Relaxed structures: Fm-3m CaS(100) on P-4m2 Si3Ge(110) [diamond structure (100)]

2 cells of CaS(100) on 1 of Si3Ge(110), with [010] along [1-10]; the film is strained by −3.3% and −3.8% in the plane and +1.3% along its normal. The learned potential PET-MAD placed the film on the substrate, for up to three pairs of terminations. DFT then relaxed up to 6 Å on each side of the interface, with the rest of the substrate held and the rest of the film rigid, and the same atoms of each slab alone.

The interface (14 Ca, 9 Ge, 4 H, 14 S and 27 Si atoms), relaxed in r2SCAN+rVV10:
68
Lattice="5.4703 0 0 0 5.496 0 0 0 57.6" pbc="T T F"
H 3.181 0.549 6.557
H 4.9 2.248 6.551
Si 4.038 1.404 7.424
H 0.775 4.768 7.803
H 1.963 3.562 7.937
Ge 5.4 0.074 8.786
Si 2.776 2.713 8.843
Si 1.348 1.402 10.158
Si 4.125 4.102 10.158
Si 0.007 2.755 11.537
Ge 2.729 5.493 11.522
Si 4.098 1.408 12.892
Si 1.374 4.09 12.902
Ge 0 0 14.266
Si 2.735 2.748 14.266
Si 1.368 1.401 15.633
Si 4.103 4.095 15.633
Ge 2.735 0 17.001
Si 0 2.748 17.001
Si 4.103 1.401 18.369
Si 1.368 4.095 18.369
Ge 0 0 19.736
Si 2.735 2.748 19.736
Si 1.368 1.401 21.104
Si 4.103 4.095 21.104
Ge 2.735 0 22.471
Si 0 2.748 22.471
Si 4.103 1.401 23.839
Si 1.368 4.095 23.839
Ge 0 0 25.206
Si 2.735 2.748 25.206
Si 1.364 1.408 26.592
Si 4.104 4.091 26.568
Ge 2.742 5.485 27.939
Si 5.451 2.762 27.952
Si 1.356 4.109 29.349
Si 4.104 1.391 29.352
Si 2.507 2.543 30.708
Ge 0.248 0.267 30.784
Si 4.503 3.681 31.352
S 4.986 3.146 33.563
Ca 2.254 3.09 33.732
Ca 5.037 0.395 33.769
S 2.307 0.342 33.92
S 2.259 3.12 36.646
Ca 2.276 0.373 36.657
S 5.013 0.391 36.657
Ca 4.993 3.14 36.694
S 2.268 0.382 39.532
Ca 5.003 0.382 39.532
Ca 2.268 3.13 39.532
S 5.003 3.13 39.532
Ca 2.268 0.382 42.411
S 5.003 0.382 42.411
S 2.268 3.13 42.411
Ca 5.003 3.13 42.411
S 2.268 0.382 45.289
Ca 5.003 0.382 45.289
Ca 2.268 3.13 45.289
S 5.003 3.13 45.289
S 5.007 0.384 48.143
S 2.272 3.132 48.143
Ca 2.272 0.384 48.175
Ca 5.007 3.132 48.175
Ca 5.007 0.382 50.974
Ca 2.272 3.13 50.974
S 2.272 0.384 51.061
S 5.007 3.131 51.061

The strained slab of Fm-3m CaS(100) alone (14 Ca and 14 S atoms), relaxed in r2SCAN+rVV10:
28
Lattice="5.4703 0 0 0 5.496 0 0 0 30.72" pbc="T T F"
S 2.267 0.382 6.707
S 5.002 3.13 6.709
Ca 5.002 0.382 6.805
Ca 2.267 3.13 6.805
Ca 2.266 0.382 9.596
S 5.002 0.382 9.619
S 2.267 3.13 9.619
Ca 5.002 3.13 9.597
S 2.266 0.383 12.479
Ca 5.001 0.383 12.479
Ca 2.266 3.131 12.479
S 5.001 3.131 12.479
Ca 2.266 0.383 15.358
S 5.001 0.383 15.358
S 2.266 3.131 15.358
Ca 5.001 3.131 15.358
S 2.266 0.383 18.237
Ca 5.001 0.383 18.237
Ca 2.266 3.131 18.237
S 5.001 3.131 18.237
Ca 2.271 0.384 21.123
S 5.005 0.385 21.09
S 2.27 3.132 21.09
Ca 5.006 3.132 21.123
Ca 5.005 0.383 23.921
Ca 2.27 3.131 23.921
S 2.27 0.384 24.009
S 5.005 3.132 24.009
